Relaxed surfaces of Ni3Ge (P63/mmc)

Miller indices refer to the conventional cell with roughly a = 5.0 Å, c = 4.0 Å. A slab's termination, or an adsorbate's site, needn't be the most stable one. Unless it was free, the lattice is the bulk crystal's, which may come from another functional.

A (10-10) slab (6 Ge and 18 Ni atoms), relaxed in r2SCAN:
24
Lattice="4.0403 0 0 0 5.0224 0 0 0 25.5787" pbc="T T F"
Ni 1.01 0 7.141
Ge 1.01 2.511 7.063
Ni 3.03 1.262 7.699
Ni 3.03 3.761 7.699
Ni 1.01 1.265 9.196
Ni 1.01 3.757 9.196
Ni 3.03 0 9.872
Ge 3.03 2.511 9.886
Ge 1.01 0 11.349
Ni 1.01 2.511 11.357
Ni 3.03 1.258 12.061
Ni 3.03 3.764 12.061
Ni 1.01 1.258 13.518
Ni 1.01 3.764 13.518
Ge 3.03 0 14.23
Ni 3.03 2.511 14.222
Ni 1.01 0 15.706
Ge 1.01 2.511 15.693
Ni 3.03 1.265 16.383
Ni 3.03 3.757 16.383
Ni 1.01 1.262 17.88
Ni 1.01 3.761 17.88
Ni 3.03 0 18.438
Ge 3.03 2.511 18.516

A (0001) slab (6 Ge and 18 Ni atoms), relaxed in r2SCAN:
24
Lattice="5.0224 0 0 -2.5112 4.3495 0 0 0 24.0808" pbc="T T F"
Ge 2.511 1.45 6.918
Ni 0 1.455 7.03
Ni -1.251 3.622 7.03
Ni 1.251 3.622 7.03
Ni 1.249 0.721 9.009
Ni 3.774 0.721 9.009
Ge 0 2.9 9.016
Ni 2.511 2.908 9.009
Ni 0 1.443 11.036
Ge 2.511 1.45 11.018
Ni -1.262 3.628 11.036
Ni 1.262 3.628 11.036
Ni 1.249 0.721 13.045
Ni 3.773 0.721 13.045
Ni 2.511 2.907 13.045
Ge 0 2.9 13.062
Ni 0 1.442 15.071
Ge 2.511 1.45 15.065
Ni -1.263 3.629 15.071
Ni 1.263 3.629 15.071
Ni 1.26 0.728 17.05
Ni 3.762 0.728 17.05
Ni 2.511 2.894 17.05
Ge 0 2.9 17.163

A (30-31) slab (16 Ge and 48 Ni atoms), relaxed in r2SCAN:
64
Lattice="5.0224 0 0 2.5112 12.8777 0 0 0 24.2148" pbc="T T F"
Ni 3.763 8.334 7.13
Ni 6.282 8.334 7.13
Ni 2.511 10.415 7.136
Ge 5.022 10.438 7.061
Ni 2.511 3.71 7.734
Ge 5.022 3.911 7.673
Ni 1.298 5.916 7.749
Ni 3.725 5.916 7.749
Ge 2.511 1.376 8.295
Ni 5.022 1.543 8.297
Ni 3.757 12.191 8.282
Ni 6.287 12.191 8.282
Ge 5.022 7.577 9.036
Ni 2.511 7.632 9.075
Ni 3.773 9.805 9.1
Ni 6.272 9.805 9.1
Ge 2.511 5.229 9.742
Ni 1.241 3.099 9.755
Ni 3.782 3.099 9.755
Ni 5.022 5.221 9.808
Ni 1.251 0.725 10.333
Ni 3.771 0.725 10.333
Ni 2.511 11.494 10.356
Ge 5.022 11.477 10.37
Ni 3.766 6.886 11.098
Ni 6.278 6.886 11.098
Ni 5.022 9.021 11.082
Ge 2.511 9.054 11.097
Ni 5.022 2.318 11.798
Ge 2.511 2.362 11.775
Ni 1.249 4.486 11.814
Ni 3.774 4.486 11.814
Ni 2.511 0.016 12.417
Ni 3.774 10.725 12.401
Ni 6.271 10.725 12.401
Ge 2.511 12.85 12.439
Ge 2.511 6.157 13.118
Ni 5.022 6.191 13.133
Ni 3.766 8.325 13.116
Ni 6.278 8.325 13.116
Ge 5.022 3.735 13.845
Ni 1.26 1.609 13.882
Ni 3.762 1.609 13.882
Ni 2.511 3.718 13.859
Ni 5.022 9.991 14.406
Ge 2.511 9.983 14.473
Ni 3.782 12.113 14.46
Ni 6.263 12.113 14.46
Ni 1.25 5.407 15.114
Ni 3.773 5.407 15.114
Ni 2.511 7.58 15.14
Ge 5.022 7.634 15.179
Ni 2.511 0.791 15.918
Ge 5.022 0.958 15.92
Ni 1.265 3.02 15.933
Ni 3.757 3.02 15.933
Ni 3.725 9.296 16.466
Ni 6.32 9.296 16.466
Ge 5.022 11.3 16.542
Ni 2.511 11.501 16.481
Ni 2.511 4.797 17.079
Ni 3.763 6.878 17.085
Ni 6.282 6.878 17.085
Ge 5.022 4.773 17.154

A (20-21) slab (12 Ge and 36 Ni atoms), relaxed in r2SCAN:
48
Lattice="5.0224 0 0 2.5112 9.1769 0 0 0 23.8832" pbc="T T F"
Ni 2.511 0.364 7.016
Ge 5.022 0.567 7.003
Ni 3.729 5.061 7.096
Ni 6.316 5.061 7.096
Ge 5.022 7.099 7.243
Ni 2.511 7.285 7.288
Ni 1.297 2.558 7.356
Ni 3.726 2.558 7.356
Ni 2.511 4.046 8.937
Ge 5.022 4.014 8.862
Ni 3.758 8.637 8.915
Ni 6.287 8.637 8.915
Ge 2.511 1.577 9.224
Ni 3.759 6.201 9.219
Ni 6.285 6.201 9.219
Ni 5.022 1.56 9.292
Ni 1.249 3.007 10.835
Ni 3.773 3.007 10.835
Ni 2.511 7.61 10.815
Ge 5.022 7.609 10.821
Ge 2.511 5.136 11.143
Ni 5.022 5.129 11.106
Ni 1.252 0.547 11.158
Ni 3.771 0.547 11.158
Ge 2.511 1.979 12.74
Ni 3.771 6.568 12.725
Ni 6.274 6.568 12.725
Ni 5.022 1.986 12.777
Ni 1.249 4.108 13.048
Ni 3.773 4.108 13.048
Ge 2.511 8.683 13.062
Ni 5.022 8.682 13.068
Ni 5.022 5.555 14.591
Ni 1.263 0.914 14.664
Ni 3.759 0.914 14.664
Ge 2.511 5.538 14.659
Ni 2.511 3.069 14.946
Ge 5.022 3.101 15.022
Ni 3.775 7.655 14.968
Ni 6.269 7.655 14.968
Ni 1.297 4.558 16.527
Ni 3.726 4.558 16.527
Ge 5.022 0.017 16.641
Ni 5.022 9.007 16.595
Ni 1.293 2.055 16.787
Ni 3.729 2.055 16.787
Ge 5.022 6.548 16.881
Ni 2.511 6.751 16.867
